Relaxed point defects in AgLuCu3In3Si4S16 (P-4)

Each is one defect in a periodic cell, named by the atoms that it adds and removes. Nearby atoms may have rearranged, and its site needn't be the most stable one. Unless it was free, the lattice is the bulk crystal's, which may come from another functional.

Ag in place of one S atom (Ag5Cu12In12Lu4S63Si16, charge -1), loosely relaxed in r2SCAN:
112
Lattice="11.3084 0 0 0 11.3084 0 0 0 19.7892" pbc="T T T"
Ag 0.035 0.135 0.007
Lu 8.462 8.565 0.079
Lu 8.333 2.993 0.423
S 6.756 1.172 1.313
S 10.427 4.096 1.414
S 4.385 3.941 1.46
S 6.867 7.165 1.479
S 1.466 1.419 1.634
S 1.403 7.19 1.602
S 10.173 9.77 1.56
S 4.277 9.677 1.696
Si 5.739 2.61 2.461
Si 0.21 2.798 2.656
Si 5.62 8.358 2.731
Si 0.085 8.456 2.694
S 7.339 3.858 3.075
S 10.08 1.62 3.708
S 7.066 9.63 3.705
S 4.428 1.569 3.806
S 1.51 4.058 3.796
S 10.013 7.223 3.751
S 4.396 7.137 3.895
S 1.432 9.63 3.861
Cu 2.769 2.554 4.9
Cu 8.479 2.86 4.852
In 5.776 5.149 5.071
In 0.057 5.633 5.132
Cu 2.882 8.334 5.134
Cu 8.534 8.436 5.052
In 5.745 11.197 5.075
In 0.039 11.276 5.067
S 7.327 1.408 6.28
S 9.631 4.279 6.315
S 7.265 7.021 6.319
S 1.599 1.399 6.422
S 4.045 9.949 6.417
S 9.708 9.954 6.384
S 1.68 6.9 6.479
Ag 4.405 3.634 6.874
Si 8.512 0.059 7.443
Si 8.455 5.707 7.414
Si 2.858 0.039 7.486
Si 2.856 5.41 7.574
S 4.206 1.364 8.545
S 7.103 10.178 8.526
S 9.865 1.278 8.559
S 7.089 4.479 8.57
S 4.153 6.825 8.626
S 9.842 6.87 8.568
S 1.498 10.185 8.635
S 1.301 4.46 8.764
In 8.463 8.517 9.809
Cu 5.656 0.081 9.858
Cu 11.276 0.054 9.905
In 8.463 2.872 9.878
Cu 5.666 5.705 9.918
In 2.833 8.467 9.883
In 2.738 2.887 9.98
Cu 11.193 5.72 9.999
S 6.873 1.488 11.221
S 4.448 4.224 11.234
S 6.888 7.181 11.214
S 4.446 9.911 11.184
S 10.043 9.892 11.186
S 1.168 1.461 11.291
S 10.005 4.225 11.295
S 1.169 7.176 11.255
Si 5.655 2.855 12.323
Si 11.248 2.851 12.35
Si 5.669 8.561 12.295
Si 11.26 8.552 12.319
S 4.279 1.638 13.408
S 9.871 1.644 13.441
S 1.328 4.076 13.411
S 7.033 4.063 13.416
S 4.288 7.331 13.366
S 7.036 9.748 13.434
S 1.324 9.771 13.406
S 9.892 7.365 13.453
In 5.658 0.044 14.745
In 11.25 0.045 14.746
Cu 2.809 2.861 14.705
In 5.667 5.715 14.679
In 11.269 5.712 14.711
Cu 2.802 8.525 14.666
Cu 8.454 2.866 14.794
Cu 8.468 8.57 14.821
S 1.575 1.414 16.024
S 4.055 4.333 15.979
S 1.612 7.067 15.993
S 4.005 9.972 15.995
S 7.203 1.434 16.107
S 9.708 4.33 16.07
S 7.259 7.024 16.068
S 9.667 10.064 16.147
Si 2.783 0.021 17.096
Si 2.833 5.691 17.079
Si 8.471 5.661 17.193
Si 8.405 0.095 17.265
S 1.509 4.427 18.138
S 4.113 1.246 18.197
S 4.124 6.929 18.221
S 7.127 9.98 18.198
S 1.475 10.086 18.208
S 7.225 4.359 18.303
S 9.725 6.972 18.308
S 9.563 1.357 18.516
Lu 2.746 2.799 19.695
Ag 0.179 5.875 19.701
Ag 5.334 10.941 19.679
Ag 5.584 5.577 19.776
Lu 2.827 8.527 19.75

Ag in place of one S atom (Ag5Cu12In12Lu4S63Si16, charge -3), relaxed in r2SCAN:
112
Lattice="11.3084 0 0 0 11.3084 0 0 0 19.7892" pbc="T T T"
Ag 5.569 5.589 0.023
Ag 0.084 0.12 0.069
Lu 8.382 8.575 0.074
Lu 8.312 3 0.428
S 10.591 3.927 1.189
S 6.784 1.143 1.332
S 4.389 3.874 1.433
S 1.306 7.137 1.54
S 6.839 7.194 1.513
S 10.11 9.748 1.55
S 1.552 1.316 1.73
S 4.237 9.662 1.71
Si 5.764 2.581 2.481
Si 0.243 2.729 2.635
Si 11.305 8.393 2.66
Si 5.569 8.35 2.791
S 7.355 3.889 3.011
S 10.068 1.603 3.653
S 9.937 7.167 3.74
S 1.465 4.057 3.778
S 4.338 6.994 3.791
S 1.372 9.528 3.8
S 6.947 9.637 3.819
S 4.496 1.597 3.888
Cu 2.713 2.525 4.84
Cu 8.527 2.939 4.771
Cu 2.772 8.113 5.008
In 0.019 11.217 5
Cu 8.501 8.439 5.061
In 5.712 5.099 5.206
In -0.001 5.606 5.166
In 5.658 11.203 5.372
S 7.542 1.375 6.168
S 1.6 1.28 6.33
S 9.568 4.288 6.341
S 3.904 9.634 6.252
S 7.226 7.055 6.37
S 9.779 9.896 6.396
S 1.612 6.853 6.501
Ag 4.218 3.534 6.965
Si 2.924 11.192 7.299
Si 8.629 0.068 7.426
Si 8.41 5.737 7.459
Si 2.736 5.343 7.66
S 4.615 1.093 7.761
S 7.2 10.225 8.518
S 9.948 1.296 8.569
S 7.073 4.518 8.644
S 9.844 6.857 8.594
S 4.111 6.748 8.665
S 1.595 10.269 8.689
S 1.273 4.4 8.859
Cu 5.598 0.205 9.663
In 8.513 8.547 9.802
In 8.511 2.891 9.874
In 2.867 8.473 9.88
Cu 0.014 0.117 9.961
In 3.156 2.763 9.993
Cu 5.647 5.708 10.038
Cu 11.209 5.717 10.03
S 6.761 1.6 11.095
S 4.48 10.038 11.071
S 6.888 7.302 11.221
S 10.085 9.907 11.183
S 9.986 4.235 11.346
S 1.184 7.191 11.269
S 1.133 1.478 11.388
S 4.556 4.578 11.734
Si 11.276 8.563 12.33
Si 5.696 8.743 12.25
Si 11.224 2.819 12.375
Si 5.733 2.968 12.389
S 4.33 1.695 13.426
S 4.295 7.607 13.371
S 1.318 9.807 13.421
S 7.085 9.887 13.414
S 9.815 1.643 13.506
S 7.217 3.971 13.535
S 1.288 4.064 13.462
S 9.899 7.395 13.478
In 5.587 5.678 14.305
In 11.233 0.069 14.742
Cu 2.819 2.874 14.723
In 11.267 5.72 14.72
Cu 2.785 8.646 14.731
In 5.674 0.117 14.76
Cu 8.413 8.587 14.816
Cu 8.535 2.822 14.965
S 4.093 4.403 15.903
S 7.188 6.955 15.928
S 1.569 1.429 16.042
S 1.633 7.104 15.982
S 4.032 10.043 16.052
S 7.19 1.452 16.217
S 9.751 4.354 16.165
S 9.647 10.063 16.155
Si 2.89 5.733 17.032
Si 2.774 0.061 17.138
Si 8.389 5.679 17.137
Si 8.387 0.064 17.299
S 1.557 4.473 18.09
S 4.151 6.959 18.23
S 7.061 9.954 18.179
S 1.479 10.083 18.226
S 4.051 1.296 18.292
S 7.198 4.375 18.319
S 9.616 7.03 18.258
S 9.547 1.284 18.588
Ag 0.117 5.949 19.541
Ag 5.321 10.945 19.71
Lu 2.626 2.826 19.753
Lu 2.807 8.495 19.766

Ag in place of one S atom (Ag5Cu12In12Lu4S63Si16, charge -2, atomic moments summing to 0.7 μB), loosely relaxed in r2SCAN:
112
Lattice="11.3084 0 0 0 11.3084 0 0 0 19.7892" pbc="T T T"
Ag 0.068 0.15 0.029
Ag 5.56 5.569 0
Lu 8.43 8.591 0.087
Lu 8.318 2.993 0.428
S 6.751 1.156 1.308
S 10.505 4.001 1.311
S 4.377 3.911 1.456
S 6.854 7.169 1.474
S 1.391 7.173 1.589
S 10.172 9.759 1.553
S 1.511 1.359 1.696
S 4.265 9.67 1.69
Si 5.749 2.596 2.466
Si 0.223 2.754 2.659
Si 5.603 8.348 2.737
Si 0.063 8.428 2.687
S 7.355 3.859 3.039
S 10.076 1.6 3.7
S 9.991 7.192 3.738
S 7.041 9.623 3.713
S 4.462 1.589 3.85
S 1.488 4.052 3.789
S 1.416 9.59 3.844
S 4.382 7.087 3.856
Cu 8.484 2.87 4.823
Cu 2.742 2.545 4.879
Cu 8.528 8.429 5.042
In 5.772 5.138 5.12
Cu 2.859 8.263 5.09
In 0.046 11.25 5.058
In 5.734 11.178 5.139
In 0.045 5.624 5.153
S 7.384 1.387 6.244
S 9.602 4.283 6.304
S 7.26 7.039 6.336
S 4.021 9.835 6.341
S 1.615 1.345 6.39
S 9.729 9.928 6.378
S 1.666 6.893 6.477
Ag 4.348 3.599 6.88
Si 8.553 0.054 7.435
Si 8.445 5.717 7.426
Si 2.928 11.303 7.423
Si 2.815 5.383 7.593
S 4.382 1.286 8.268
S 7.145 10.183 8.519
S 9.892 1.281 8.552
S 7.086 4.495 8.581
S 4.143 6.799 8.624
S 9.851 6.858 8.572
S 1.551 10.222 8.65
S 1.293 4.427 8.768
Cu 5.671 0.108 9.806
In 8.486 8.515 9.807
Cu 11.274 0.064 9.914
In 8.474 2.877 9.866
Cu 5.682 5.727 9.944
In 2.849 8.465 9.871
In 2.858 2.807 10.045
Cu 11.219 5.702 9.995
S 4.469 9.943 11.147
S 6.835 1.549 11.19
S 6.898 7.22 11.222
S 10.059 9.884 11.182
S 9.988 4.225 11.302
S 1.175 7.173 11.25
S 1.061 1.412 11.393
S 4.505 4.412 11.398
Si 5.681 2.953 12.335
Si 11.266 8.543 12.318
Si 5.685 8.614 12.285
Si 11.182 2.82 12.381
S 4.304 1.691 13.397
S 1.281 4.057 13.426
S 4.299 7.408 13.378
S 1.316 9.763 13.421
S 7.05 9.796 13.436
S 9.783 1.659 13.511
S 7.102 4.072 13.477
S 9.889 7.367 13.458
In 5.669 5.732 14.616
In 5.657 0.094 14.731
In 11.233 0.065 14.714
Cu 2.808 2.876 14.693
In 11.265 5.713 14.711
Cu 2.806 8.561 14.689
Cu 8.462 8.583 14.82
Cu 8.444 2.882 14.891
S 4.062 4.362 15.948
S 1.567 1.423 16.006
S 1.614 7.079 15.988
S 4.013 10.011 16.006
S 9.72 4.356 16.122
S 7.246 7.032 16.058
S 9.662 10.075 16.146
S 7.176 1.447 16.166
Si 2.764 0.041 17.094
Si 2.842 5.701 17.06
Si 8.451 5.682 17.201
Si 8.397 0.091 17.273
S 1.514 4.433 18.11
S 4.061 1.274 18.232
S 4.118 6.933 18.229
S 7.105 9.976 18.188
S 1.462 10.09 18.198
S 7.213 4.373 18.315
S 9.692 6.993 18.333
S 9.554 1.332 18.548
Lu 2.676 2.809 19.729
Ag 0.187 5.899 19.661
Lu 2.81 8.529 19.745
Ag 5.315 10.946 19.667

Ag in place of one Lu atom (Ag5Cu12In12Lu3S64Si16, charge -2), relaxed in r2SCAN:
112
Lattice="11.3084 0 0 0 11.3084 0 0 0 19.7892" pbc="T T T"
Ag 0.034 0.091 0.049
Lu 8.483 2.828 0.014
Lu 8.481 8.482 0.002
Ag 5.616 5.576 0.054
S 6.89 1.537 1.531
S 10.075 4.116 1.527
S 1.255 7.178 1.543
S 4.402 9.783 1.54
S 10.05 9.772 1.548
S 1.337 1.508 1.607
S 4.319 4.144 1.605
S 6.918 7.191 1.553
Si 0.056 2.784 2.595
Si 5.597 2.87 2.598
Si 5.659 8.494 2.651
Si 11.305 8.469 2.65
S 4.282 1.606 3.758
S 9.936 1.634 3.75
S 1.372 4.047 3.756
S 7.028 4.019 3.75
S 4.294 7.281 3.765
S 9.943 7.257 3.77
S 1.362 9.682 3.765
S 7.021 9.708 3.77
In 5.646 0.032 5.045
In 11.305 0.029 5.012
In 0.008 5.623 5.045
In 5.658 5.625 5.011
Cu 2.825 2.828 5.05
Cu 8.482 2.826 5.062
Cu 2.828 8.481 5.073
Cu 8.481 8.482 5.068
S 1.611 1.368 6.387
S 7.27 1.376 6.401
S 4.044 4.284 6.386
S 9.693 4.278 6.4
S 1.606 7.021 6.395
S 7.255 7.013 6.379
S 4.05 9.941 6.394
S 9.709 9.949 6.379
Si 8.49 0 7.469
Si 2.832 5.654 7.47
Si 8.474 5.653 7.469
Si 2.824 11.307 7.47
S 4.195 1.213 8.576
S 9.857 1.209 8.583
S 1.46 4.441 8.576
S 7.106 4.444 8.583
S 4.199 6.868 8.58
S 9.847 6.87 8.571
S 1.456 10.093 8.579
S 7.117 10.092 8.571
Cu 5.66 0 9.884
In 2.827 2.826 9.892
In 8.481 2.826 9.889
Cu 5.653 5.658 9.899
Cu 11.303 5.652 9.883
In 2.827 8.48 9.894
In 8.481 8.48 9.891
Cu 0.001 11.302 9.899
S 1.213 1.462 11.213
S 6.869 1.458 11.21
S 4.44 4.193 11.213
S 10.093 4.197 11.209
S 1.209 7.107 11.204
S 6.871 7.117 11.216
S 10.092 9.843 11.217
S 4.445 9.853 11.205
Si -0.001 2.832 12.319
Si 5.654 2.823 12.319
Si 5.655 8.488 12.318
Si 11.307 8.472 12.318
S 4.281 1.61 13.402
S 9.939 1.606 13.393
S 1.372 4.044 13.402
S 7.022 4.048 13.394
S 4.277 7.269 13.385
S 9.944 7.254 13.407
S 1.377 9.692 13.384
S 7.018 9.708 13.406
In 0.031 0.007 14.735
Cu 2.827 2.828 14.735
Cu 8.481 2.827 14.71
In 5.621 5.646 14.737
Cu 2.826 8.48 14.721
Cu 8.481 8.481 14.714
In 0.027 5.658 14.77
In 5.626 11.304 14.768
S 1.607 1.367 16.031
S 7.279 1.357 16.022
S 4.045 4.286 16.034
S 9.682 4.297 16.023
S 1.632 7.025 16.037
S 7.254 7.017 16.017
S 4.019 9.939 16.035
S 9.707 9.945 16.017
Si 8.47 5.66 17.137
Si 8.492 11.303 17.137
Si 2.87 0.055 17.192
Si 2.784 5.602 17.194
S 4.147 1.339 18.176
S 9.781 1.26 18.24
S 1.508 4.321 18.183
S 7.182 4.401 18.247
S 9.77 6.925 18.232
S 7.192 10.044 18.238
S 4.119 6.895 18.255
S 1.538 10.071 18.258
Ag 5.571 0.043 19.73
Ag 0.074 5.625 19.726
Ag 2.826 2.824 19.783
Lu 2.827 8.48 19.775

Ag in place of one Lu atom (Ag5Cu12In12Lu3S64Si16, charge -1, atomic moments summing to 0.8 μB), relaxed in r2SCAN:
112
Lattice="11.3084 0 0 0 11.3084 0 0 0 19.7892" pbc="T T T"
Lu 8.482 2.828 0.034
Ag 0.053 0.128 0.078
Ag 5.598 5.529 0.079
S 6.898 1.496 1.54
S 10.064 4.161 1.542
S 1.266 7.197 1.531
S 6.905 7.172 1.527
S 4.388 9.768 1.53
S 10.057 9.793 1.527
S 1.342 1.612 1.574
S 4.31 4.045 1.575
Si 5.607 2.803 2.62
Si 0.047 2.854 2.622
Si 0.006 8.492 2.637
Si 5.648 8.474 2.637
S 9.96 1.637 3.734
S 7.003 4.019 3.732
S 4.284 7.258 3.75
S 4.279 1.576 3.779
S 1.377 4.078 3.781
S 9.949 7.278 3.751
S 1.37 9.708 3.751
S 7.014 9.687 3.751
In 0 0.024 5.042
Cu 8.482 2.829 5.039
In 5.654 5.632 5.038
Cu 2.828 2.826 5.06
In 0.002 5.662 5.062
Cu 2.826 8.482 5.058
Cu 8.482 8.483 5.059
In 5.652 11.302 5.063
S 1.613 1.369 6.396
S 7.281 1.362 6.382
S 4.042 4.286 6.393
S 9.686 4.291 6.384
S 1.61 7.037 6.402
S 7.257 7.021 6.377
S 4.045 9.925 6.401
S 9.707 9.941 6.379
Si 2.831 5.66 7.478
Si 8.47 5.657 7.474
Si 2.825 11.301 7.479
Si 8.493 11.304 7.477
S 4.2 1.209 8.574
S 9.861 1.211 8.579
S 1.455 4.444 8.574
S 7.103 4.441 8.577
S 4.202 6.871 8.583
S 9.846 6.87 8.573
S 1.454 10.092 8.584
S 7.117 10.093 8.574
In 2.827 2.827 9.886
In 8.481 2.825 9.886
Cu 5.654 5.656 9.899
Cu 11.305 5.655 9.888
In 2.827 8.48 9.897
In 8.481 8.479 9.898
Cu 0.001 11.303 9.902
Cu 5.656 11.305 9.888
S 1.215 1.462 11.212
S 6.87 1.457 11.208
S 4.439 4.192 11.212
S 10.093 4.194 11.207
S 1.211 7.11 11.215
S 6.865 7.116 11.223
S 10.096 9.843 11.223
S 4.443 9.851 11.216
Si 0 2.832 12.314
Si 5.654 2.822 12.312
Si 5.656 8.489 12.326
Si 11.305 8.472 12.326
S 4.279 1.604 13.391
S 9.935 1.609 13.389
S 1.375 4.049 13.392
S 7.027 4.045 13.389
S 4.281 7.276 13.415
S 9.936 7.258 13.414
S 1.372 9.686 13.413
S 7.026 9.704 13.413
In 0.013 0.013 14.733
In 5.64 0.004 14.746
Cu 2.828 2.827 14.712
Cu 8.481 2.828 14.71
In 0.014 5.65 14.747
In 5.641 5.641 14.734
Cu 8.481 8.482 14.732
Cu 2.825 8.482 14.755
S 1.598 1.387 16.02
S 7.275 1.363 16.024
S 4.055 4.268 16.021
S 9.686 4.292 16.024
S 7.256 7.013 16.034
S 9.706 9.95 16.033
S 1.63 6.995 16.054
S 4.022 9.969 16.051
Si 8.487 0.004 17.141
Si 8.475 5.651 17.142
Si 2.857 0.089 17.179
Si 2.797 5.566 17.18
S 4.18 1.369 18.159
S 1.475 4.289 18.163
S 9.78 6.917 18.236
S 7.184 10.048 18.237
S 9.774 1.268 18.252
S 7.188 4.388 18.255
S 4.115 6.847 18.266
S 1.541 10.118 18.269
Ag 5.564 0.027 19.726
Ag 2.827 2.826 19.71
Ag 0.089 5.631 19.728
Lu 2.827 8.481 19.747
Lu 8.482 8.482 19.781

Ag in place of one In atom (Ag5Cu12In11Lu4S64Si16, charge -2), relaxed in r2SCAN:
112
Lattice="11.3084 0 0 0 11.3084 0 0 0 19.7892" pbc="T T T"
Ag 5.644 5.667 0.009
Lu 2.826 8.479 0.011
Ag 0.011 11.289 0.009
S 1.263 1.54 1.549
S 6.923 1.539 1.548
S 1.246 7.178 1.536
S 4.407 9.782 1.535
S 4.391 4.109 1.55
S 10.04 4.11 1.551
S 6.925 7.197 1.554
S 10.036 9.764 1.556
Si 5.657 2.822 2.686
Si 11.307 2.826 2.686
Si 5.661 8.493 2.678
Si 11.3 8.467 2.679
S 4.292 7.251 3.731
S 1.361 9.708 3.732
S 4.3 1.597 3.776
S 9.953 1.588 3.765
S 1.354 4.051 3.776
S 7.01 4.061 3.764
S 9.955 7.24 3.779
S 7.008 9.719 3.778
Cu 8.48 2.824 5.046
Cu 2.827 8.479 5.02
Cu 2.828 2.825 5.077
In 5.618 5.651 5.128
Cu 8.481 8.48 5.059
In 0.036 11.307 5.13
In 0.021 5.652 5.175
In 5.633 11.305 5.175
S 1.638 1.357 6.398
S 7.302 1.371 6.395
S 4.017 4.291 6.398
S 9.659 4.278 6.393
S 7.26 7.032 6.39
S 1.638 7.067 6.373
S 4.014 9.892 6.373
S 9.702 9.926 6.391
Si 2.894 0.018 7.535
Si 2.76 5.632 7.532
Si 8.456 5.652 7.502
Si 8.506 11.306 7.503
S 4.255 1.233 8.498
S 1.404 4.415 8.5
S 9.874 1.205 8.595
S 7.088 4.446 8.595
S 4.188 6.851 8.583
S 9.844 6.86 8.573
S 1.467 10.107 8.587
S 7.12 10.099 8.577
Cu 5.623 0.031 9.848
Cu 0.029 5.618 9.842
Cu 0.026 0.029 9.942
Ag 2.834 2.826 9.882
In 8.482 2.826 9.907
Cu 5.624 5.62 9.936
In 2.827 8.479 9.877
In 8.482 8.479 9.887
S 6.854 1.47 11.206
S 10.111 4.18 11.205
S 1.208 7.086 11.192
S 6.867 7.123 11.211
S 10.096 9.836 11.212
S 4.446 9.871 11.194
S 1.238 1.403 11.283
S 4.419 4.25 11.287
Si 0.023 2.755 12.256
Si 5.634 2.896 12.257
Si -0.001 8.452 12.281
Si 5.658 8.507 12.284
S 4.292 1.637 13.389
S 9.891 1.633 13.413
S 1.366 4.015 13.388
S 7.075 4.016 13.414
S 4.283 7.302 13.392
S 9.927 7.258 13.398
S 1.374 9.656 13.392
S 7.04 9.702 13.397
In 0 0.019 14.606
In 5.657 5.631 14.606
In 5.653 0.035 14.651
Cu 2.828 2.826 14.703
In 0.004 5.615 14.652
Cu 2.829 8.479 14.733
Cu 8.483 8.479 14.722
Cu 8.484 2.825 14.761
S 1.599 1.35 16.009
S 4.056 4.302 16.009
S 1.592 7.006 16.019
S 7.244 7.003 16.007
S 4.064 9.954 16.019
S 9.722 9.956 16.007
S 7.252 1.358 16.053
S 9.713 4.293 16.054
Si 2.83 5.655 17.099
Si 8.472 5.66 17.108
Si 2.825 11.306 17.098
Si 8.494 11.3 17.106
S 9.781 1.247 18.25
S 4.112 1.264 18.232
S 1.543 4.387 18.232
S 7.183 4.404 18.249
S 4.112 6.922 18.237
S 9.768 6.925 18.231
S 1.544 10.037 18.236
S 7.197 10.035 18.228
Ag 5.669 0.011 19.772
Lu 2.827 2.826 19.787
Lu 8.482 2.826 19.778
Ag 11.293 5.637 19.774
Lu 8.481 8.481 19.786

Ag in place of one In atom (Ag5Cu12In11Lu4S64Si16, charge -1, atomic moments summing to 0.8 μB), relaxed in r2SCAN:
112
Lattice="11.3084 0 0 0 11.3084 0 0 0 19.7892" pbc="T T T"
Ag 5.64 5.665 0.002
Lu 2.827 8.48 0.001
Lu 8.481 8.48 -0.001
Ag 0.013 11.29 0.002
S 1.252 7.18 1.541
S 4.402 9.779 1.542
S 1.263 1.535 1.552
S 6.921 1.537 1.558
S 4.391 4.115 1.554
S 10.04 4.113 1.561
S 6.921 7.188 1.556
S 10.04 9.771 1.558
Si 0.001 2.823 2.684
Si 5.654 2.826 2.684
Si 5.659 8.486 2.674
Si 11.304 8.473 2.674
S 4.291 1.607 3.78
S 9.954 1.595 3.779
S 1.364 4.042 3.78
S 7.009 4.054 3.779
S 9.952 7.247 3.774
S 4.294 7.255 3.754
S 1.361 9.701 3.755
S 7.012 9.71 3.773
Cu 2.828 8.478 5.049
In 0.031 0.004 5.124
Cu 2.827 2.824 5.101
Cu 8.482 2.824 5.065
In 5.624 5.646 5.124
In 0.02 5.657 5.13
Cu 8.482 8.479 5.059
In 5.635 11.3 5.13
S 1.636 1.36 6.424
S 7.272 1.371 6.398
S 4.018 4.29 6.424
S 9.691 4.277 6.398
S 7.266 7.031 6.39
S 1.626 7.051 6.392
S 4.029 9.906 6.391
S 9.697 9.929 6.39
Si 2.872 0 7.541
Si 2.783 5.65 7.543
Si 8.476 5.655 7.484
Si 8.488 11.304 7.486
S 4.228 1.185 8.599
S 9.857 1.201 8.577
S 7.11 4.449 8.579
S 1.429 4.463 8.599
S 4.205 6.871 8.587
S 9.846 6.883 8.566
S 1.451 10.088 8.587
S 7.118 10.075 8.567
Cu 11.3 0.006 9.932
Ag 2.829 2.825 9.863
In 8.484 2.824 9.893
Cu 5.665 5.645 9.931
Cu 0.003 5.661 9.855
In 2.827 8.479 9.884
In 8.483 8.48 9.895
Cu 5.653 11.297 9.855
S 1.195 1.433 11.19
S 6.878 1.453 11.204
S 4.461 4.219 11.19
S 10.085 4.199 11.205
S 1.203 7.11 11.208
S 6.886 7.113 11.225
S 4.453 9.846 11.207
S 10.078 9.846 11.225
Si 0.008 2.782 12.244
Si 5.647 2.87 12.245
Si 5.661 8.484 12.303
Si 11.306 8.476 12.302
S 4.286 1.633 13.363
S 9.91 1.629 13.397
S 1.369 4.019 13.362
S 7.055 4.021 13.397
S 4.278 7.273 13.388
S 9.931 7.266 13.4
S 1.38 9.685 13.391
S 7.036 9.693 13.401
In 11.305 0.019 14.649
In 5.659 5.631 14.648
In 5.647 0.029 14.656
Cu 2.827 2.826 14.681
Cu 8.482 2.825 14.736
In 0.009 5.621 14.658
Cu 2.83 8.479 14.719
Cu 8.483 8.479 14.724
S 1.608 1.36 16.006
S 7.257 1.356 16.03
S 4.047 4.292 16.005
S 9.706 4.295 16.031
S 1.597 7.006 16.008
S 7.247 7.007 16.01
S 4.06 9.954 16.009
S 9.717 9.951 16.011
Si 2.83 -0.001 17.101
Si 2.826 5.652 17.101
Si 8.474 5.658 17.111
Si 8.488 11.301 17.11
S 4.119 1.264 18.228
S 9.778 1.252 18.241
S 1.536 4.388 18.228
S 7.183 4.398 18.24
S 4.114 6.921 18.225
S 9.771 6.923 18.227
S 1.541 10.038 18.224
S 7.191 10.036 18.225
Ag 5.669 0.012 19.777
Lu 2.827 2.826 19.786
Lu 8.481 2.826 19.784
Ag 11.292 5.636 19.779

Lu in place of one S atom (Ag4Cu12In12Lu5S63Si16, charge +1), relaxed in r2SCAN:
112
Lattice="11.3084 0 0 0 11.3084 0 0 0 19.7892" pbc="T T T"
Ag 0.038 0.093 -0.002
Lu 8.367 2.822 0.182
S 10.243 4.084 1.367
S 6.848 7.267 1.39
S 6.719 1.446 1.641
S 1.406 1.462 1.629
S 4.319 4.136 1.632
S 1.345 7.217 1.558
S 10.107 9.805 1.56
S 4.313 9.857 1.639
Si 0.075 2.814 2.595
Si 5.64 8.501 2.612
Si 5.787 3.026 2.672
Si 0.041 8.484 2.654
S 7.287 4.28 3.402
S 9.955 1.658 3.692
S 1.387 4.085 3.706
S 9.976 7.245 3.726
S 7.081 9.715 3.667
S 4.369 7.282 3.762
S 1.38 9.653 3.842
S 4.618 2.121 4.38
Cu 2.511 2.561 4.88
Cu 8.432 2.985 4.912
Cu 8.544 8.507 4.997
In 5.657 11.179 4.997
In 11.261 11.307 4.992
In 0.039 5.68 5.098
Cu 2.834 8.35 5.087
In 5.625 5.577 5.154
S 7.31 1.389 6.262
S 1.491 1.385 6.437
S 9.674 4.303 6.355
S 1.82 6.758 6.388
S 7.318 7.149 6.356
S 4.001 9.948 6.369
S 9.674 9.998 6.375
Lu 5.232 3.188 6.877
Si 2.771 0.001 7.44
Si 8.485 5.747 7.369
Si 8.512 0.052 7.512
Si 3.025 5.226 7.466
S 7.081 4.43 8.512
S 4.197 6.763 8.524
S 7.087 10.17 8.54
S 4.122 1.313 8.573
S 9.867 1.281 8.579
S 9.821 6.83 8.613
S 1.472 10.121 8.602
S 1.373 4.401 8.657
In 2.83 8.362 9.816
Cu 5.616 0.029 9.872
Cu 11.274 0.008 9.898
Cu 5.629 5.641 9.872
Cu 11.272 5.645 9.926
In 8.436 8.492 9.857
In 8.471 2.813 9.967
In 2.659 2.896 10.075
S 4.399 9.834 11.131
S 6.821 1.452 11.207
S 4.433 4.198 11.221
S 1.183 7.111 11.216
S 6.855 7.108 11.188
S 10.049 9.854 11.183
S 1.148 1.399 11.307
S 10.037 4.206 11.259
Si 5.623 2.826 12.337
Si 5.625 8.495 12.264
Si 11.272 8.491 12.295
Si 11.229 2.806 12.362
S 4.246 1.602 13.394
S 9.848 1.596 13.426
S 1.314 4.031 13.403
S 7.009 4.041 13.396
S 4.252 7.285 13.356
S 9.891 7.294 13.396
S 1.328 9.71 13.387
S 6.997 9.698 13.374
Cu 2.791 2.826 14.713
In 5.632 5.683 14.685
In 11.261 5.678 14.711
Cu 2.797 8.49 14.685
Cu 8.441 8.503 14.739
In 5.633 11.3 14.713
In 11.249 11.291 14.724
Cu 8.433 2.837 14.76
S 1.548 1.373 16.013
S 4.034 4.298 15.987
S 9.686 4.282 16.041
S 1.59 7.026 16.004
S 7.237 7.005 16.043
S 4.003 9.947 16.012
S 7.195 1.388 16.056
S 9.637 9.975 16.081
Si 2.781 0.012 17.097
Si 8.463 5.639 17.143
Si 2.816 5.657 17.092
Si 8.41 0.038 17.176
S 4.092 1.303 18.168
S 1.528 4.385 18.199
S 4.116 6.917 18.205
S 9.764 6.939 18.207
S 1.502 10.06 18.232
S 7.2 4.366 18.292
S 7.118 10.058 18.263
S 9.657 1.299 18.354
Ag 0.114 5.821 19.705
Ag 5.49 11.284 19.746
Lu 2.831 2.837 19.77
Ag 5.553 5.564 19.769
Lu 2.871 8.529 19.761
Lu 8.53 8.545 19.759
